Relaxed structures: I4mm BaSrTi2O6(100) [perovskite (110)] on P21/c La2Si2O7(011)

2 cells of BaSrTi2O6(100) on 1 of La2Si2O7(011), with [010] along [100]; the film is strained by −0.4% and −2.8% in the plane and +1.1% along its normal. The learned potential PET-MAD placed the film on the substrate, for up to three pairs of terminations. DFT then relaxed up to 6 Å on each side of the interface, with the rest of the substrate held and the rest of the film rigid, and the same atoms of each slab alone.

The interface (14 Ba, 24 La, 168 O, 24 Si, 14 Sr and 28 Ti atoms), relaxed in r2SCAN+rVV10:
272
Lattice="5.4243 0 0 -0.0936 15.7818 0 0 0 56" pbc="T T F"
La 4.159 8.813 7.117
La 4.361 2.788 7.323
O 2.598 10.458 7.335
O 1.254 2.454 7.551
O -0.059 10.707 7.694
O 0.51 7.665 7.776
O 4.003 0.796 7.936
La 3.93 12.674 8.327
Si 1.398 10.665 8.428
O 2.923 4.249 8.522
O 0.158 4.462 8.593
O 3.037 7.548 8.642
Si 1.486 3.535 8.726
O 5.3 14.545 9.002
Si 1.482 7.847 9.067
O 1.75 12.05 9.159
Si 4.056 15.571 9.184
O 2.789 14.564 9.317
O 1.398 9.43 9.497
La 4.201 5.778 9.968
O 1.453 2.929 10.268
O 0.997 6.945 10.301
O 4.534 12.316 10.414
O 4.272 0.711 10.532
La 1.281 13.653 10.908
O 3.96 10.018 11.488
Si 1.524 3.777 11.655
O 2.748 4.847 11.654
O 3.736 7.356 11.741
Si 4.138 11.605 11.801
O 0.158 4.639 11.935
Si 4.211 0.273 12.082
O -0.082 15.005 12.432
Si 3.972 8.756 12.478
O 2.79 12.223 12.467
O 2.753 15.262 12.509
La 1.401 6.818 12.633
O -0.044 11.924 12.797
O 1.871 2.879 12.947
O 4.497 1.539 13.038
O 5.337 8.669 13.373
O 2.748 8.839 13.581
La 4.075 3.812 13.772
La 1.358 0.878 13.931
La 4.066 13.662 14.205
La 1.349 10.728 14.364
O 2.677 5.701 14.555
O 0.087 5.87 14.763
O 0.927 13.001 15.098
O 3.553 11.661 15.189
O 0.044 2.616 15.339
La 4.023 7.722 15.503
O 2.578 15.059 15.627
O 2.634 2.317 15.669
Si 1.452 5.784 15.658
O -0.011 15.317 15.704
Si 1.214 14.267 16.053
O 5.299 9.881 16.16
Si 1.278 2.92 16.351
O 1.738 7.153 16.458
Si 3.943 10.743 16.454
O 2.71 9.691 16.564
O 1.448 4.509 16.66
La 4.108 0.986 17.144
O 1.217 13.835 17.615
O 0.888 2.108 17.687
O 4.537 7.585 17.729
O 4.113 11.64 17.801
La 1.317 8.707 18.272
O 3.976 5.184 18.756
O 2.715 0.002 18.852
O 3.686 2.54 18.958
Si 1.388 14.732 18.962
Si 4.147 6.773 19.065
O 0.031 15.594 19.256
Si 4.117 11.208 19.363
O 2.79 7.377 19.747
O 5.342 10.158 19.712
Si 3.973 3.909 19.758
O 2.753 10.415 19.789
La 1.401 1.971 19.913
O 5.38 7.077 20.077
O 1.778 13.814 20.227
O 4.404 12.474 20.318
O 5.337 3.823 20.653
O 2.748 3.993 20.861
La 3.982 14.747 21.052
La 1.264 11.813 21.211
La 4.066 8.816 21.485
La 1.349 5.881 21.644
O 2.677 0.854 21.835
O 0.087 1.024 22.043
O 0.927 8.154 22.378
O 3.553 6.814 22.469
O -0.049 13.551 22.619
La 4.023 2.875 22.783
Si 1.451 0.945 22.923
O 2.578 10.213 22.907
O 2.542 13.302 22.924
O -0.005 10.458 22.965
Si 1.212 9.416 23.345
O 5.301 5.093 23.533
Si 1.189 13.881 23.621
O 1.753 2.342 23.67
O 2.745 4.836 23.831
Si 3.926 5.95 23.774
O 1.347 15.481 23.946
La 4.032 11.877 24.451
O 1.116 8.939 24.907
O 4.647 2.444 25.001
O 0.815 13.113 24.968
O 3.961 6.857 25.14
La 1.246 3.914 25.429
O 2.502 10.877 26.036
Si 1.183 9.953 26.202
O -0.052 10.994 26.291
O 3.546 13.441 26.28
O 3.623 0.304 26.384
Si 4.121 1.884 26.395
Si 3.939 6.233 26.657
O 5.236 5.271 26.801
O 2.74 2.587 26.89
O 2.559 5.4 26.874
La 1.409 12.71 27.132
Si 4.072 14.69 27.115
O 0.237 14.849 27.194
O 5.275 2.114 27.526
O 1.18 9.17 27.61
O 3.973 7.238 27.929
La 1.718 0.685 28.01
La 1.23 7.058 28.012
O 3.282 14.688 28.558
Ba 3.953 3.96 28.945
O 0.527 13.38 29.442
O 2.969 1.725 29.738
O 0.265 5.677 29.717
O 3.192 9.619 29.834
Ba 4.336 11.705 30.599
O 1.587 7.639 30.68
Sr 4.277 7.649 30.713
O 1.317 15.697 30.707
Sr 4.191 15.668 30.821
O 1.746 3.796 30.916
Ti 1.83 9.692 30.911
Ti 1.426 13.745 30.908
O 1.629 11.578 30.968
Ti 1.776 1.956 31.111
Ti 1.414 5.661 31.108
O 3.042 13.761 32.022
O 3.097 5.85 32.147
O 0.026 9.586 32.102
O 0.137 1.826 32.184
O 0.247 13.64 32.28
O 2.849 1.761 32.487
O 0.359 5.695 32.515
O 2.771 9.637 32.475
Ti 4.325 9.579 33.62
O 4.237 11.706 33.571
Ti 4.38 1.765 33.68
O 4.253 3.773 33.743
Ti 4.224 5.636 33.668
Ba 1.57 7.7 33.737
Sr 1.555 11.582 33.657
Ti 4.228 13.557 33.652
Ba 1.523 15.566 33.715
O 4.252 15.633 33.688
Sr 1.579 3.737 33.806
O 4.292 7.717 33.765
O 0.288 1.822 35.045
O 2.889 5.727 35.043
O 0.237 9.75 35.017
O 2.853 13.615 35.004
O 2.933 9.703 35.148
O 0.143 13.633 35.08
O 2.984 1.773 35.151
O 0.183 5.739 35.159
Ti 1.603 1.709 36.492
Ba 4.301 3.725 36.491
O 1.586 3.792 36.489
Ti 1.579 5.657 36.492
O 1.565 7.737 36.491
Sr 4.279 7.652 36.491
Ti 1.556 9.6 36.492
Ba 4.254 11.615 36.491
O 1.539 11.683 36.489
Ti 1.533 13.548 36.492
Sr 4.232 15.543 36.491
O 1.518 15.628 36.491
O 0.246 1.803 37.903
O 2.95 1.806 37.904
O 2.934 5.746 37.896
O 0.214 5.751 37.895
O 0.199 9.693 37.903
O 2.903 9.697 37.904
O 0.167 13.642 37.895
O 2.887 13.637 37.896
Ti 4.315 1.711 39.309
Sr 1.59 3.707 39.309
O 4.3 3.791 39.309
Ti 4.292 5.654 39.309
Ba 1.566 7.67 39.309
O 4.274 7.738 39.307
Ti 4.268 9.602 39.309
Sr 1.544 11.598 39.309
O 4.254 11.682 39.309
Ti 4.245 13.545 39.309
Ba 1.519 15.561 39.309
O 4.228 15.629 39.307
O 0.245 1.801 40.714
O 2.949 1.805 40.712
O 2.935 5.748 40.721
O 0.214 5.752 40.721
O 0.198 9.692 40.714
O 2.903 9.696 40.712
O 0.167 13.643 40.721
O 2.888 13.639 40.721
Ti 1.603 1.709 42.127
Ba 4.301 3.725 42.126
O 1.586 3.792 42.125
Ti 1.579 5.657 42.127
O 1.565 7.737 42.127
Sr 4.279 7.652 42.126
Ti 1.556 9.6 42.127
Ba 4.254 11.615 42.126
O 1.539 11.683 42.125
Ti 1.533 13.548 42.127
Sr 4.232 15.543 42.126
O 1.518 15.628 42.127
O 0.246 1.803 43.539
O 2.95 1.806 43.539
O 2.934 5.746 43.532
O 0.214 5.751 43.53
O 0.199 9.693 43.539
O 2.903 9.697 43.539
O 0.167 13.642 43.53
O 2.887 13.637 43.532
Sr 1.596 3.715 44.907
O 4.316 3.78 44.93
Ba 1.553 7.679 44.908
Sr 1.549 11.606 44.907
O 4.269 11.671 44.93
Ba 1.506 15.57 44.908
Ti 4.259 1.744 44.958
Ti 4.335 5.644 44.96
O 4.264 7.737 44.971
Ti 4.212 9.635 44.958
Ti 4.289 13.535 44.96
O 4.217 15.627 44.971
O 0.348 1.854 46.203
O 2.809 5.651 46.194
O 0.302 9.745 46.203
O 2.762 13.542 46.194
O 3.099 1.821 46.48
O 0.054 5.751 46.499
O 3.052 9.712 46.48
O 0.007 13.642 46.499
Ti 1.355 1.759 47.693
Ti 1.802 5.732 47.686
O 1.579 7.719 47.692
Sr 4.257 7.703 47.688
Ti 1.309 9.65 47.693
Ti 1.755 13.623 47.686
O 1.533 15.61 47.692
Sr 4.21 15.594 47.688
O 1.571 3.768 47.841
O 1.525 11.658 47.841
Ba 4.295 3.755 47.994
Ba 4.248 11.646 47.994
O 0.065 1.653 48.878
O 3.088 5.858 48.874
O 0.018 9.544 48.878
O 3.041 13.749 48.874

The strained slab of I4mm BaSrTi2O6(100) [perovskite (110)] alone (14 Ba, 84 O, 14 Sr and 28 Ti atoms), relaxed in r2SCAN+rVV10:
140
Lattice="5.4243 0 0 -0.0936 15.7818 0 0 0 33.6" pbc="T T F"
O 3.145 1.641 7.248
O 3.098 9.532 7.248
O 0.061 5.849 7.25
O 0.013 13.74 7.25
Ba 4.313 3.743 8.144
Ba 4.266 11.634 8.144
O 1.604 3.75 8.26
O 1.557 11.641 8.26
Ti 1.844 1.756 8.414
Ti 1.36 5.723 8.416
O 1.57 7.696 8.424
Sr 4.294 7.688 8.41
Ti 1.798 9.647 8.414
Ti 1.313 13.614 8.416
O 1.523 15.587 8.423
Sr 4.247 15.579 8.41
O 0.087 1.792 9.607
O 3.119 5.73 9.601
O 0.04 9.683 9.607
O 3.072 13.621 9.601
O 2.833 1.86 9.927
O 0.37 5.633 9.93
O 2.787 9.751 9.927
O 0.323 13.524 9.93
Ti 4.371 1.732 11.147
Ti 4.252 5.639 11.148
O 4.29 7.719 11.127
Ti 4.324 9.623 11.147
Ti 4.205 13.53 11.148
O 4.243 15.61 11.127
Sr 1.591 3.714 11.189
O 4.298 3.764 11.173
Ba 1.58 7.673 11.191
Sr 1.544 11.605 11.189
O 4.251 11.655 11.173
Ba 1.533 15.563 11.191
O 0.29 1.805 12.511
O 2.909 5.722 12.52
O 0.243 9.696 12.511
O 2.862 13.614 12.52
O 2.993 1.765 12.62
O 0.191 5.757 12.624
O 2.946 9.655 12.62
O 0.144 13.648 12.624
Ti 1.608 1.697 13.976
Ba 4.307 3.713 13.975
O 1.591 3.78 13.973
Ti 1.585 5.645 13.976
Sr 4.285 7.64 13.975
O 1.57 7.725 13.976
Ti 1.562 9.588 13.976
Ba 4.26 11.604 13.975
O 1.544 11.671 13.973
Ti 1.538 13.536 13.976
Sr 4.238 15.531 13.975
O 1.524 15.616 13.976
O 0.252 1.791 15.388
O 2.955 1.794 15.388
O 0.219 5.739 15.379
O 2.94 5.734 15.381
O 0.205 9.682 15.388
O 2.908 9.685 15.388
O 0.173 13.63 15.379
O 2.893 13.625 15.381
Ti 4.321 1.699 16.794
Sr 1.596 3.695 16.793
O 4.306 3.779 16.793
Ti 4.297 5.642 16.794
Ba 1.571 7.658 16.793
O 4.28 7.726 16.791
Ti 4.274 9.59 16.794
Sr 1.549 11.586 16.793
O 4.259 11.67 16.793
Ti 4.25 13.533 16.794
Ba 1.524 15.549 16.793
O 4.233 15.617 16.791
O 0.251 1.789 18.199
O 2.955 1.793 18.197
O 0.22 5.74 18.206
O 2.941 5.736 18.206
O 0.204 9.68 18.199
O 2.908 9.684 18.197
O 0.173 13.631 18.206
O 2.894 13.627 18.206
Ti 1.608 1.697 19.612
Ba 4.307 3.713 19.611
O 1.591 3.78 19.609
Ti 1.585 5.645 19.612
Sr 4.285 7.64 19.611
O 1.57 7.725 19.611
Ti 1.562 9.588 19.612
Ba 4.26 11.604 19.611
O 1.544 11.671 19.609
Ti 1.538 13.536 19.612
Sr 4.238 15.531 19.611
O 1.524 15.616 19.611
O 0.252 1.791 21.023
O 2.955 1.794 21.023
O 0.219 5.739 21.015
O 2.94 5.734 21.017
O 0.205 9.682 21.023
O 2.908 9.685 21.023
O 0.173 13.63 21.015
O 2.893 13.625 21.017
Ti 4.264 1.732 22.443
Sr 1.601 3.703 22.392
O 4.322 3.769 22.415
Ti 4.341 5.632 22.444
Ba 1.558 7.668 22.392
Ti 4.218 9.623 22.443
Sr 1.555 11.594 22.392
O 4.275 11.659 22.415
Ti 4.294 13.523 22.444
Ba 1.512 15.558 22.392
O 4.269 7.725 22.456
O 4.222 15.616 22.456
O 0.354 1.842 23.688
O 2.814 5.639 23.678
O 0.307 9.733 23.688
O 2.767 13.53 23.678
O 3.105 1.809 23.964
O 0.059 5.739 23.983
O 3.058 9.7 23.964
O 0.013 13.63 23.983
Ti 1.361 1.747 25.177
Ti 1.808 5.721 25.171
O 1.585 7.707 25.177
Sr 4.263 7.691 25.172
Ti 1.314 9.638 25.177
Ti 1.761 13.611 25.171
O 1.538 15.598 25.177
Sr 4.216 15.582 25.172
O 1.577 3.756 25.325
O 1.53 11.646 25.325
Ba 4.301 3.744 25.479
Ba 4.254 11.634 25.479
O 0.071 1.641 26.362
O 3.093 5.846 26.358
O 0.024 9.532 26.362
O 3.047 13.737 26.358
